Relaxed structures: I4/mcm Ta2Si(112) on F-43m ZnTe(111)B

3 cells of Ta2Si(112) on 8 of ZnTe(111)B, with [1-10] along [10-1]; the film is strained by −1.1% and −1.2% in the plane and +0.8% along its normal. The learned potential PET-MAD placed the film on the substrate, for up to three pairs of terminations. DFT then relaxed up to 6 Å on each side of the interface, with the rest of the substrate held and the rest of the film rigid, and the same atoms of each slab alone.

The interface (36 Si, 72 Ta, 56 Te and 56 Zn atoms), relaxed in r2SCAN+rVV10:
220
Lattice="8.606 0 0 0 14.906 0 0 0 50.4" pbc="T T F"
Zn 4.298 2.672 7.439
Zn 2.311 6.12 7.438
Zn 6.298 6.126 7.438
Zn 8.601 10.125 7.439
Zn 1.995 13.579 7.438
Zn 6.614 13.573 7.438
Te 4.305 0.005 7.527
Te 8.604 0.243 7.472
Te 1.938 3.608 7.468
Te 6.659 3.61 7.468
Te 0.002 7.458 7.527
Te 4.301 7.696 7.472
Te 2.356 11.063 7.468
Te 6.241 11.061 7.468
Zn 0.003 0.014 10.116
Zn 2.144 3.726 10.114
Zn 6.465 3.726 10.115
Zn 4.306 7.467 10.116
Zn 2.163 11.179 10.115
Zn 6.447 11.179 10.114
Zn 4.305 0.005 10.201
Zn 0.002 7.458 10.201
Te 2.147 1.25 11.043
Te 6.461 1.249 11.042
Te 0 4.966 11.042
Te 4.303 4.972 11.012
Te 2.158 8.702 11.042
Te 6.45 8.703 11.043
Te 0.001 12.425 11.012
Te 4.303 12.419 11.042
Zn 2.151 1.242 13.665
Zn 6.455 1.242 13.665
Zn 0 4.969 13.665
Zn 4.303 4.969 13.665
Zn 2.151 8.695 13.665
Zn 6.455 8.695 13.665
Zn 0 12.422 13.665
Zn 4.303 12.422 13.665
Te 0 2.484 14.544
Te 4.303 2.484 14.544
Te 2.151 6.211 14.544
Te 6.455 6.211 14.544
Te 0 9.937 14.544
Te 4.303 9.937 14.544
Te 2.151 13.664 14.544
Te 6.455 13.664 14.544
Zn 0 2.484 17.179
Zn 4.303 2.484 17.179
Zn 2.151 6.211 17.179
Zn 6.455 6.211 17.179
Zn 0 9.937 17.179
Zn 4.303 9.937 17.179
Zn 2.151 13.664 17.179
Zn 6.455 13.664 17.179
Te 0 0 18.057
Te 4.303 0 18.057
Te 2.151 3.727 18.057
Te 6.455 3.727 18.057
Te 0 7.453 18.057
Te 4.303 7.453 18.057
Te 2.151 11.18 18.057
Te 6.455 11.18 18.057
Zn 0 0 20.692
Zn 4.303 0 20.692
Zn 2.151 3.727 20.692
Zn 6.455 3.727 20.692
Zn 0 7.453 20.692
Zn 4.303 7.453 20.692
Zn 2.151 11.18 20.692
Zn 6.455 11.18 20.692
Te 2.151 1.242 21.571
Te 6.455 1.242 21.571
Te 0 4.969 21.571
Te 4.303 4.969 21.571
Te 2.151 8.695 21.571
Te 6.455 8.695 21.571
Te 0 12.422 21.571
Te 4.303 12.422 21.571
Zn 2.151 1.242 24.206
Zn 6.455 1.242 24.206
Zn 0 4.969 24.206
Zn 4.303 4.969 24.206
Zn 2.151 8.695 24.206
Zn 6.455 8.695 24.206
Zn 0 12.422 24.206
Zn 4.303 12.422 24.206
Te 0.001 9.936 24.858
Te 2.18 6.185 25.042
Te 6.485 13.671 25.031
Te 6.433 6.187 25.062
Te 4.3 9.957 25.119
Te 2.119 13.659 25.064
Te 4.301 2.478 25.193
Te 8.596 2.472 25.264
Zn 0.127 9.757 27.374
Zn 6.637 13.62 27.625
Zn 2.291 5.998 27.656
Zn 6.407 6.034 27.69
Zn 4.281 10.093 27.746
Zn 1.944 13.48 27.664
Zn 8.495 2.385 27.915
Te 0.056 7.315 28.104
Te 6.764 11.115 28.423
Te 4.374 7.539 28.524
Te 1.95 11.03 28.637
Te 4.294 14.24 28.618
Te 2.222 3.762 29.202
Te 6.382 3.932 29.317
Te 0 14.557 29.337
Zn 4.528 1.224 30.226
Zn 4.955 10.842 30.32
Zn 3.527 5.945 30.371
Ta 0.003 2.269 30.618
Ta 0.014 11.828 30.732
Ta 8.596 7.081 30.825
Ta 4.32 3.562 31.345
Ta 4.33 13.484 31.384
Ta 4.297 8.455 31.525
Si 2.211 2.135 31.932
Si 2.226 12.123 31.931
Si 6.426 2.146 31.962
Ta 1.423 4.645 31.982
Ta 7.202 4.651 32.006
Si 6.382 7.11 31.953
Si 2.167 7.171 32.024
Ta 1.405 9.624 32.039
Ta 7.199 9.569 32.045
Si 6.422 12.131 31.965
Ta 1.458 14.57 32.023
Ta 7.159 14.58 32.031
Ta 4.304 0.864 32.819
Ta 4.31 5.827 32.845
Ta 4.297 10.858 32.809
Ta 0.008 2.257 33.472
Ta 8.594 7.224 33.549
Ta 0.01 12.21 33.467
Si 2.122 0.953 34.212
Si 6.491 0.951 34.209
Ta 2.885 3.419 34.237
Ta 5.728 3.413 34.24
Si 2.12 5.909 34.225
Si 6.488 5.903 34.225
Ta 5.72 8.371 34.247
Si 2.127 10.893 34.218
Si 6.49 10.883 34.207
Ta 2.886 13.369 34.247
Ta 5.724 13.361 34.239
Ta 2.897 8.382 34.253
Ta 0.006 4.629 34.957
Ta 0.004 9.629 34.967
Ta 0.002 14.595 34.95
Ta 4.31 0.97 35.691
Ta 4.308 5.941 35.699
Ta 4.311 10.908 35.696
Ta 1.369 2.208 36.431
Si 6.444 4.654 36.435
Ta 1.369 7.177 36.431
Si 6.444 9.622 36.435
Ta 1.369 12.145 36.431
Si 6.444 14.591 36.435
Ta 7.231 2.153 36.451
Si 2.169 4.672 36.451
Ta 7.231 7.122 36.451
Si 2.169 9.641 36.451
Ta 7.231 12.091 36.451
Si 2.169 14.609 36.451
Ta 4.329 3.355 37.17
Ta 4.329 8.324 37.17
Ta 4.329 13.293 37.17
Ta 8.589 4.72 37.915
Ta 8.589 9.688 37.915
Ta 8.589 14.657 37.915
Ta 5.675 0.947 38.621
Ta 2.93 0.963 38.626
Si 2.14 3.447 38.618
Si 6.473 3.431 38.624
Ta 2.93 5.931 38.626
Ta 5.675 5.915 38.621
Si 2.14 8.416 38.618
Si 6.473 8.4 38.624
Ta 2.93 10.9 38.626
Ta 5.675 10.884 38.621
Si 2.14 13.384 38.618
Si 6.473 13.368 38.624
Ta 0.007 2.148 39.343
Ta 0.007 7.117 39.343
Ta 0.007 12.086 39.343
Ta 4.308 3.548 40.054
Ta 4.308 8.516 40.054
Ta 4.308 13.485 40.054
Si 2.186 2.198 40.783
Si 6.428 2.189 40.777
Ta 1.405 4.697 40.814
Ta 7.205 4.686 40.812
Si 2.186 7.167 40.783
Si 6.428 7.158 40.777
Ta 1.405 9.666 40.814
Ta 7.205 9.654 40.812
Si 2.186 12.135 40.783
Si 6.428 12.127 40.777
Ta 1.405 14.634 40.814
Ta 7.205 14.623 40.812
Ta 4.307 0.976 41.618
Ta 4.307 5.945 41.618
Ta 4.307 10.914 41.618
Ta 0.001 2.379 42.164
Ta 0.001 7.348 42.164
Ta 0.001 12.316 42.164
Ta 2.977 3.59 42.793
Ta 5.643 3.58 42.792
Ta 5.643 8.548 42.792
Ta 2.977 8.559 42.793
Ta 2.977 13.528 42.793
Ta 5.643 13.517 42.792
Si 2.104 1.109 43.066
Si 6.514 1.098 43.065
Si 2.104 6.078 43.066
Si 6.514 6.067 43.065
Si 2.104 11.046 43.066
Si 6.514 11.036 43.065

The strained slab of I4/mcm Ta2Si(112) alone (36 Si and 72 Ta atoms), relaxed in r2SCAN+rVV10:
108
Lattice="8.606 0 0 0 14.906 0 0 0 25.6" pbc="T T F"
Ta 0.008 2.304 6.659
Ta 0.008 7.269 6.659
Ta 0.008 12.242 6.659
Ta 4.308 3.517 7.486
Ta 4.308 8.486 7.486
Ta 4.308 13.454 7.486
Si 2.231 2.067 7.716
Si 6.384 2.06 7.703
Si 2.232 7.035 7.716
Si 6.384 7.029 7.705
Si 2.231 12.004 7.716
Si 6.385 11.998 7.705
Ta 7.207 4.549 7.874
Ta 1.412 4.555 7.877
Ta 1.412 9.523 7.878
Ta 7.208 9.517 7.874
Ta 1.412 14.492 7.878
Ta 7.207 14.486 7.874
Ta 4.307 0.889 8.651
Ta 4.307 5.858 8.651
Ta 4.307 10.826 8.651
Ta 0.004 2.2 9.322
Ta 0.004 7.169 9.322
Ta 0.004 12.137 9.322
Si 6.497 0.868 10.049
Si 6.497 5.837 10.049
Si 6.497 10.806 10.049
Si 2.121 0.874 10.057
Ta 2.894 3.341 10.076
Ta 5.727 3.335 10.071
Si 2.121 5.843 10.057
Ta 2.894 8.31 10.076
Ta 5.727 8.304 10.071
Si 2.121 10.812 10.057
Ta 2.894 13.279 10.076
Ta 5.727 13.273 10.071
Ta 0.006 4.573 10.799
Ta 0.006 9.542 10.8
Ta 0.006 14.51 10.799
Ta 4.313 0.914 11.526
Ta 4.313 5.883 11.526
Ta 4.313 10.852 11.526
Ta 7.233 2.096 12.287
Ta 1.371 2.15 12.268
Si 2.171 4.614 12.288
Si 6.446 4.596 12.272
Ta 1.371 7.119 12.268
Ta 7.233 7.065 12.287
Si 2.171 9.583 12.288
Si 6.446 9.565 12.272
Ta 7.233 12.033 12.287
Ta 1.371 12.088 12.268
Si 6.446 14.534 12.272
Si 2.171 14.552 12.288
Ta 4.331 3.298 13.007
Ta 4.331 8.266 13.007
Ta 4.331 13.235 13.007
Ta 8.591 4.662 13.751
Ta 8.591 9.631 13.751
Ta 8.591 14.599 13.751
Ta 2.932 0.905 14.463
Ta 5.677 0.889 14.457
Si 2.142 3.389 14.454
Si 6.475 3.374 14.461
Ta 2.932 5.874 14.463
Ta 5.677 5.858 14.457
Si 6.475 8.342 14.461
Si 2.142 8.358 14.454
Ta 2.932 10.842 14.463
Ta 5.677 10.826 14.457
Si 2.142 13.327 14.454
Si 6.475 13.311 14.461
Ta 0.01 2.091 15.18
Ta 0.01 7.059 15.18
Ta 0.01 12.028 15.18
Ta 4.31 3.49 15.89
Ta 4.31 8.459 15.89
Ta 4.31 13.428 15.89
Si 2.188 2.14 16.619
Si 6.43 2.132 16.614
Ta 7.207 4.628 16.648
Si 2.188 7.109 16.619
Si 6.43 7.101 16.614
Ta 7.207 9.597 16.648
Si 2.188 12.078 16.619
Si 6.43 12.069 16.614
Ta 7.207 14.565 16.648
Ta 1.407 4.64 16.651
Ta 1.407 9.608 16.651
Ta 1.407 14.577 16.651
Ta 4.309 0.919 17.455
Ta 4.309 5.887 17.455
Ta 4.309 10.856 17.455
Ta 0.003 2.321 18.001
Ta 0.003 7.29 18.001
Ta 0.003 12.259 18.001
Ta 2.979 3.533 18.63
Ta 5.645 3.522 18.629
Ta 2.979 8.502 18.63
Ta 5.645 8.491 18.629
Ta 2.979 13.47 18.63
Ta 5.645 13.46 18.629
Si 6.516 1.041 18.902
Si 2.106 1.052 18.903
Si 2.106 6.02 18.903
Si 6.516 6.009 18.902
Si 2.106 10.989 18.903
Si 6.516 10.978 18.902

The interface (36 Si, 72 Ta, 56 Te and 56 Zn atoms), relaxed in r2SCAN+rVV10:
220
Lattice="8.606 0 0 0 14.906 0 0 0 50.4" pbc="T T F"
Te 8.604 0.243 7.52
Zn 4.298 2.672 7.487
Te 1.938 3.608 7.516
Te 6.659 3.61 7.516
Zn 2.311 6.12 7.486
Zn 6.298 6.126 7.487
Te 4.301 7.696 7.52
Zn 8.601 10.125 7.487
Te 2.356 11.063 7.516
Te 6.241 11.061 7.516
Zn 1.995 13.579 7.487
Zn 6.614 13.573 7.486
Te 4.305 0.005 7.575
Te 0.002 7.458 7.575
Zn 0.003 0.014 10.164
Zn 4.305 0.005 10.249
Zn 2.144 3.726 10.162
Zn 6.465 3.726 10.163
Zn 0.002 7.458 10.249
Zn 4.306 7.467 10.164
Zn 2.163 11.179 10.163
Zn 6.447 11.179 10.162
Te 2.147 1.25 11.091
Te 6.461 1.249 11.09
Te 0 4.966 11.091
Te 4.303 4.972 11.06
Te 2.158 8.702 11.09
Te 6.45 8.703 11.091
Te 0.001 12.425 11.06
Te 4.303 12.419 11.091
Zn 2.151 1.242 13.714
Zn 6.455 1.242 13.714
Zn 0 4.969 13.714
Zn 4.303 4.969 13.714
Zn 2.151 8.695 13.714
Zn 6.455 8.695 13.714
Zn 0 12.422 13.714
Zn 4.303 12.422 13.714
Te 0 2.484 14.592
Te 4.303 2.484 14.592
Te 2.151 6.211 14.592
Te 6.455 6.211 14.592
Te 0 9.937 14.592
Te 4.303 9.937 14.592
Te 2.151 13.664 14.592
Te 6.455 13.664 14.592
Zn 0 2.484 17.227
Zn 4.303 2.484 17.227
Zn 2.151 6.211 17.227
Zn 6.455 6.211 17.227
Zn 0 9.937 17.227
Zn 4.303 9.937 17.227
Zn 2.151 13.664 17.227
Zn 6.455 13.664 17.227
Te 0 0 18.105
Te 4.303 0 18.105
Te 2.151 3.727 18.105
Te 6.455 3.727 18.105
Te 0 7.453 18.105
Te 4.303 7.453 18.105
Te 2.151 11.18 18.105
Te 6.455 11.18 18.105
Zn 0 0 20.74
Zn 4.303 0 20.74
Zn 2.151 3.727 20.74
Zn 6.455 3.727 20.74
Zn 0 7.453 20.74
Zn 4.303 7.453 20.74
Zn 2.151 11.18 20.74
Zn 6.455 11.18 20.74
Te 2.151 1.242 21.619
Te 6.455 1.242 21.619
Te 0 4.969 21.619
Te 4.303 4.969 21.619
Te 2.151 8.695 21.619
Te 6.455 8.695 21.619
Te 0 12.422 21.619
Te 4.303 12.422 21.619
Zn 2.151 1.242 24.254
Zn 6.455 1.242 24.254
Zn 0 4.969 24.254
Zn 4.303 4.969 24.254
Zn 2.151 8.695 24.254
Zn 6.455 8.695 24.254
Zn 0 12.422 24.254
Zn 4.303 12.422 24.254
Te 6.454 13.679 24.933
Te 0.019 9.937 24.98
Te 4.277 9.93 24.983
Te 2.151 13.688 25.109
Te 4.352 2.457 25.193
Te 8.564 2.453 25.186
Te 6.454 6.224 25.276
Te 2.143 6.237 25.37
Zn 4.156 10.042 27.544
Zn 0.046 10.184 27.528
Zn 6.426 13.713 27.475
Zn 2.146 13.804 27.723
Zn 4.625 2.209 27.876
Zn 8.374 2.153 27.866
Zn 6.49 6.318 27.992
Te 6.377 11.23 28.042
Zn 2.076 6.478 28.121
Te 2.181 3.056 28.428
Te 2.135 11.321 28.521
Te 4.431 14.636 28.807
Te 8.448 14.584 28.81
Te 4.388 7.854 28.912
Te 8.412 8.031 28.916
Te 6.497 3.801 29.065
Zn 1.476 4.976 29.966
Zn 6.428 11.186 30.524
Ta 2.101 7.442 30.877
Ta 2.129 12.498 31.142
Ta 2.142 2.595 31.204
Si 4.278 1.278 31.519
Si 8.597 1.298 31.541
Si 4.256 6.181 31.634
Si 8.564 6.211 31.629
Si 0.029 11.196 31.577
Si 4.226 11.188 31.573
Ta 4.983 13.686 31.63
Ta 7.892 13.691 31.637
Ta 5.023 3.704 31.712
Ta 4.957 8.672 31.656
Ta 7.88 8.69 31.668
Ta 7.827 3.722 31.757
Ta 2.133 0.066 32.425
Ta 2.126 9.848 32.373
Ta 2.132 4.992 32.51
Ta 6.427 1.331 32.973
Ta 6.428 6.309 33.028
Ta 6.432 11.271 33.133
Si 4.31 0.054 33.825
Si 8.561 0.063 33.826
Si 4.293 9.979 33.825
Si 8.568 9.983 33.83
Ta 3.538 12.453 33.849
Ta 0.727 2.529 33.904
Ta 3.548 2.516 33.89
Si 4.314 5.023 33.864
Si 8.555 5.029 33.876
Ta 0.726 7.496 33.866
Ta 3.537 7.492 33.864
Ta 0.717 12.457 33.858
Ta 6.439 3.706 34.557
Ta 6.431 8.693 34.557
Ta 6.437 13.677 34.553
Ta 2.127 0.045 35.324
Ta 2.124 9.988 35.307
Ta 2.131 5.018 35.36
Si 4.276 8.738 36.038
Si 8.586 8.732 36.049
Ta 5.022 11.223 36.05
Si 4.281 13.702 36.035
Si 8.585 13.699 36.049
Ta 5.028 1.282 36.061
Ta 7.833 1.277 36.051
Si 4.29 3.765 36.055
Si 8.576 3.763 36.071
Ta 5.028 6.259 36.058
Ta 7.834 6.253 36.058
Ta 7.84 11.217 36.05
Ta 2.152 2.448 36.788
Ta 2.152 7.417 36.788
Ta 2.152 12.385 36.788
Ta 6.411 3.812 37.533
Ta 6.411 8.781 37.533
Ta 6.411 13.749 37.533
Ta 3.488 0.039 38.232
Ta 0.763 0.056 38.236
Si 4.285 2.524 38.249
Si 8.579 2.539 38.241
Ta 0.763 5.024 38.236
Ta 3.488 5.008 38.232
Si 4.285 7.493 38.249
Si 8.579 7.508 38.241
Ta 0.763 9.993 38.236
Ta 3.488 9.976 38.232
Si 4.285 12.461 38.249
Si 8.579 12.476 38.241
Ta 6.436 1.244 38.93
Ta 6.436 6.213 38.93
Ta 6.436 11.181 38.93
Ta 2.13 2.632 39.71
Ta 2.13 7.601 39.71
Ta 2.13 12.57 39.71
Si 4.262 1.28 40.399
Si 8.601 1.285 40.404
Ta 5.028 3.797 40.432
Ta 7.833 3.803 40.43
Si 4.262 6.248 40.399
Si 8.601 6.254 40.404
Ta 5.028 8.765 40.432
Ta 7.833 8.771 40.43
Si 4.262 11.217 40.399
Si 8.601 11.223 40.404
Ta 5.028 13.734 40.432
Ta 7.833 13.74 40.43
Ta 2.128 0.046 41.261
Ta 2.128 5.015 41.261
Ta 2.128 9.983 41.261
Ta 6.43 1.352 41.839
Ta 6.43 6.321 41.839
Ta 6.43 11.289 41.839
Ta 0.734 2.695 42.44
Ta 3.532 2.688 42.44
Ta 0.734 7.663 42.44
Ta 3.532 7.657 42.44
Ta 0.734 12.632 42.44
Ta 3.532 12.626 42.44
Si 0.01 0.174 42.831
Si 4.245 0.171 42.834
Si 0.01 5.143 42.831
Si 4.245 5.139 42.834
Si 0.01 10.111 42.831
Si 4.245 10.108 42.834
Ta 6.429 3.799 42.983
Ta 6.429 8.767 42.983
Ta 6.429 13.736 42.983

The strained slab of I4/mcm Ta2Si(112) alone (36 Si and 72 Ta atoms), relaxed in r2SCAN+rVV10:
108
Lattice="8.606 0 0 0 14.906 0 0 0 25.6" pbc="T T F"
Ta 2.12 2.645 6.995
Ta 2.121 7.613 6.995
Ta 2.12 12.582 6.995
Si 4.303 1.302 7.082
Si 8.544 1.304 7.087
Si 4.303 6.269 7.082
Si 8.544 6.273 7.086
Si 4.303 11.239 7.082
Si 8.544 11.241 7.087
Ta 5.033 3.741 7.463
Ta 7.819 3.745 7.463
Ta 5.03 8.71 7.461
Ta 7.816 8.713 7.465
Ta 5.032 13.679 7.462
Ta 7.817 13.682 7.464
Ta 2.12 0.131 8.037
Ta 2.12 5.1 8.037
Ta 2.12 10.069 8.037
Ta 6.423 1.379 8.64
Ta 6.423 6.348 8.64
Ta 6.423 11.316 8.64
Si 4.29 0.131 9.506
Si 8.556 0.131 9.508
Ta 0.701 2.589 9.489
Ta 3.542 2.591 9.483
Si 4.29 5.1 9.506
Si 8.556 5.099 9.508
Ta 0.701 7.558 9.489
Ta 3.542 7.56 9.483
Si 4.291 10.068 9.506
Si 8.556 10.068 9.508
Ta 0.701 12.527 9.489
Ta 3.542 12.528 9.483
Ta 6.424 3.775 10.218
Ta 6.425 8.744 10.218
Ta 6.424 13.712 10.218
Ta 2.118 0.13 10.979
Ta 2.118 5.098 10.979
Ta 2.118 10.067 10.979
Ta 5.021 1.362 11.705
Ta 7.823 1.357 11.704
Si 4.266 3.84 11.691
Si 8.579 3.836 11.703
Ta 5.021 6.331 11.706
Ta 7.823 6.326 11.704
Si 4.266 8.809 11.691
Si 8.579 8.804 11.703
Ta 5.021 11.3 11.705
Ta 7.823 11.295 11.704
Si 4.266 13.777 11.691
Si 8.579 13.773 11.703
Ta 2.142 2.524 12.434
Ta 2.142 7.493 12.434
Ta 2.142 12.461 12.434
Ta 6.401 3.888 13.179
Ta 6.401 8.857 13.179
Ta 6.401 13.825 13.179
Ta 0.753 0.132 13.883
Ta 3.478 0.115 13.878
Si 4.275 2.6 13.895
Si 8.569 2.615 13.888
Ta 0.753 5.1 13.883
Ta 3.478 5.084 13.878
Si 4.275 7.569 13.895
Si 8.569 7.584 13.888
Ta 0.753 10.069 13.883
Ta 3.478 10.052 13.878
Si 4.275 12.537 13.895
Si 8.569 12.553 13.888
Ta 6.426 1.32 14.577
Ta 6.426 6.289 14.577
Ta 6.426 11.257 14.577
Ta 2.119 2.708 15.356
Ta 2.119 7.677 15.356
Ta 2.119 12.646 15.356
Si 4.252 1.356 16.046
Si 8.591 1.361 16.05
Si 4.252 6.324 16.046
Si 8.591 6.33 16.05
Si 4.252 11.293 16.046
Si 8.591 11.299 16.05
Ta 5.018 3.873 16.078
Ta 7.823 3.878 16.076
Ta 5.018 8.841 16.078
Ta 7.823 8.847 16.076
Ta 5.018 13.81 16.078
Ta 7.823 13.816 16.076
Ta 2.118 0.122 16.907
Ta 2.118 5.091 16.907
Ta 2.118 10.059 16.907
Ta 6.42 1.428 17.485
Ta 6.42 6.397 17.485
Ta 6.42 11.365 17.485
Ta 0.724 2.771 18.087
Ta 3.522 2.765 18.087
Ta 0.724 7.739 18.087
Ta 3.522 7.733 18.087
Ta 0.724 12.708 18.087
Ta 3.522 12.702 18.087
Si 0 0.25 18.477
Si 4.235 0.247 18.481
Si 0 5.218 18.477
Si 4.235 5.215 18.481
Si 0 10.187 18.477
Si 4.235 10.184 18.481
Ta 6.419 3.875 18.629
Ta 6.419 8.843 18.629
Ta 6.419 13.812 18.629

The interface (36 Si, 72 Ta, 56 Te and 56 Zn atoms), relaxed in r2SCAN+rVV10:
220
Lattice="8.606 0 0 0 14.906 0 0 0 51.84" pbc="T T F"
Te 6.228 3.832 6.799
Te 1.925 11.285 6.799
Zn 6.445 3.729 9.189
Zn 2.142 11.182 9.189
Zn 2.162 3.821 10.432
Zn 0.097 7.396 10.426
Zn 4.229 7.4 10.436
Zn 6.465 11.274 10.432
Zn 4.4 14.849 10.426
Zn 8.532 14.853 10.436
Te 2.164 1.238 10.653
Te 6.462 1.397 10.664
Te 4.439 4.893 10.696
Te 8.474 4.882 10.657
Te 6.467 8.691 10.653
Te 2.159 8.85 10.664
Te 0.137 12.346 10.696
Te 4.171 12.335 10.657
Zn 2.154 1.243 13.384
Zn 6.456 1.251 13.358
Zn 4.31 4.966 13.37
Zn 8.601 4.965 13.354
Zn 2.153 8.704 13.358
Zn 6.457 8.696 13.384
Zn 0.007 12.419 13.37
Zn 4.298 12.418 13.354
Te 0 2.484 14.206
Te 4.303 2.484 14.206
Te 2.151 6.211 14.206
Te 6.455 6.211 14.206
Te 0 9.937 14.206
Te 4.303 9.937 14.206
Te 2.151 13.664 14.206
Te 6.455 13.664 14.206
Zn 0 2.484 16.841
Zn 4.303 2.484 16.841
Zn 2.151 6.211 16.841
Zn 6.455 6.211 16.841
Zn 0 9.937 16.841
Zn 4.303 9.937 16.841
Zn 2.151 13.664 16.841
Zn 6.455 13.664 16.841
Te 0 0 17.719
Te 4.303 0 17.719
Te 2.151 3.727 17.719
Te 6.455 3.727 17.719
Te 0 7.453 17.719
Te 4.303 7.453 17.719
Te 2.151 11.18 17.719
Te 6.455 11.18 17.719
Zn 0 0 20.354
Zn 4.303 0 20.354
Zn 2.151 3.727 20.354
Zn 6.455 3.727 20.354
Zn 0 7.453 20.354
Zn 4.303 7.453 20.354
Zn 2.151 11.18 20.354
Zn 6.455 11.18 20.354
Te 2.151 1.242 21.233
Te 6.455 1.242 21.233
Te 0 4.969 21.233
Te 4.303 4.969 21.233
Te 2.151 8.695 21.233
Te 6.455 8.695 21.233
Te 0 12.422 21.233
Te 4.303 12.422 21.233
Zn 2.151 1.242 23.868
Zn 6.455 1.242 23.868
Zn 0 4.969 23.868
Zn 4.303 4.969 23.868
Zn 2.151 8.695 23.868
Zn 6.455 8.695 23.868
Zn 0 12.422 23.868
Zn 4.303 12.422 23.868
Te 0 2.484 24.746
Te 4.303 2.484 24.746
Te 2.151 6.211 24.746
Te 6.455 6.211 24.746
Te 0 9.937 24.746
Te 4.303 9.937 24.746
Te 2.151 13.664 24.746
Te 6.455 13.664 24.746
Zn 2.132 13.613 27.325
Zn 6.479 13.613 27.326
Zn 0.001 2.618 27.438
Zn 1.985 6.194 27.409
Zn 6.622 6.193 27.41
Zn 4.302 10.107 27.369
Zn 4.304 2.667 27.532
Zn 0.002 9.887 27.454
Te 4.304 7.471 27.842
Te 4.305 0.009 27.982
Te 0.002 0.023 28.12
Te 2.155 11.235 28.336
Te 6.452 11.233 28.337
Te 2.097 3.787 28.547
Te 6.511 3.784 28.548
Te 0.001 7.469 28.495
Zn 4.303 13.534 30.147
Zn 4.29 7.544 30.304
Zn 0.008 14.532 30.649
Zn 5.829 11.582 31.148
Zn 2.793 11.577 31.154
Zn 1.358 4.122 31.312
Zn 7.255 4.072 31.316
Te 2.114 8.984 31.435
Te 6.505 8.97 31.423
Te 6.16 0.45 31.468
Te 2.461 0.453 31.466
Te 4.305 5.07 31.631
Te 0.005 11.912 31.739
Zn 8.459 6.541 32.195
Ta 4.311 13.168 32.718
Ta 4.309 2.414 32.857
Ta 4.311 7.755 32.871
Ta 0.005 9.166 33.429
Ta 0.007 14.204 33.388
Ta 0.006 4.234 33.591
Si 2.062 2.823 34.029
Si 6.557 2.828 34.029
Ta 2.912 10.268 34.039
Ta 5.719 10.274 34.027
Ta 2.802 5.287 34.06
Ta 5.814 5.298 34.067
Si 2.108 7.782 34.109
Si 6.506 7.793 34.125
Si 2.144 12.78 34.06
Si 6.476 12.788 34.068
Ta 2.85 0.372 34.211
Ta 5.768 0.378 34.215
Ta 0.006 11.539 34.763
Ta 0.006 1.538 34.946
Ta 0.007 6.597 34.897
Ta 4.308 2.95 35.542
Ta 4.306 7.912 35.606
Ta 4.306 12.864 35.594
Si 2.19 1.641 36.344
Si 6.43 1.65 36.349
Ta 1.43 4.1 36.336
Ta 7.195 4.11 36.339
Si 2.187 6.594 36.3
Si 6.435 6.604 36.308
Ta 1.421 9.086 36.312
Ta 7.205 9.098 36.318
Si 2.177 11.557 36.264
Si 6.443 11.566 36.267
Ta 1.419 14.031 36.342
Ta 7.205 14.043 36.346
Ta 4.312 5.328 37.045
Ta 4.314 10.312 37.043
Ta 4.312 0.363 37.059
Ta 0.011 1.652 37.802
Ta 0.012 6.623 37.784
Ta 0.012 11.591 37.758
Si 2.145 0.371 38.52
Si 6.476 0.389 38.536
Ta 2.932 2.839 38.536
Ta 5.677 2.894 38.516
Si 2.145 5.34 38.52
Si 6.476 5.358 38.536
Ta 2.932 7.808 38.536
Ta 5.677 7.862 38.516
Si 2.145 10.308 38.52
Si 6.476 10.326 38.536
Ta 2.932 12.777 38.536
Ta 5.677 12.831 38.516
Ta 0.031 4.041 39.255
Ta 0.031 9.01 39.255
Ta 0.031 13.978 39.255
Ta 4.29 0.437 40
Ta 4.29 5.405 40
Ta 4.29 10.374 40
Ta 1.377 1.632 40.706
Ta 7.237 1.648 40.711
Si 2.174 4.117 40.709
Si 6.448 4.133 40.703
Ta 1.377 6.601 40.706
Ta 7.237 6.617 40.711
Si 2.174 9.086 40.709
Si 6.448 9.101 40.703
Ta 1.377 11.57 40.706
Ta 7.237 11.586 40.711
Si 2.174 14.054 40.709
Si 6.448 14.07 40.703
Ta 4.315 2.834 41.428
Ta 4.315 7.803 41.428
Ta 4.315 12.771 41.428
Ta 0.009 4.234 42.139
Ta 0.009 9.202 42.139
Ta 0.009 14.171 42.139
Ta 2.906 0.403 42.897
Ta 5.713 0.414 42.9
Si 2.129 2.875 42.862
Si 6.494 2.884 42.868
Ta 2.906 5.371 42.897
Ta 5.713 5.383 42.9
Si 2.129 7.844 42.862
Si 6.494 7.852 42.868
Ta 2.906 10.34 42.897
Ta 5.713 10.352 42.9
Si 2.129 12.812 42.862
Si 6.494 12.821 42.868
Ta 0.009 1.662 43.703
Ta 0.009 6.631 43.703
Ta 0.009 11.599 43.703
Ta 4.309 3.065 44.249
Ta 4.309 8.034 44.249
Ta 4.309 13.002 44.249
Ta 1.344 4.266 44.878
Ta 7.284 4.276 44.878
Ta 1.344 9.234 44.878
Ta 7.284 9.245 44.878
Ta 1.344 14.203 44.878
Ta 7.284 14.214 44.878
Si 2.216 1.784 45.15
Si 6.412 1.795 45.151
Si 2.216 6.753 45.15
Si 6.412 6.764 45.151
Si 2.216 11.721 45.15
Si 6.412 11.732 45.151
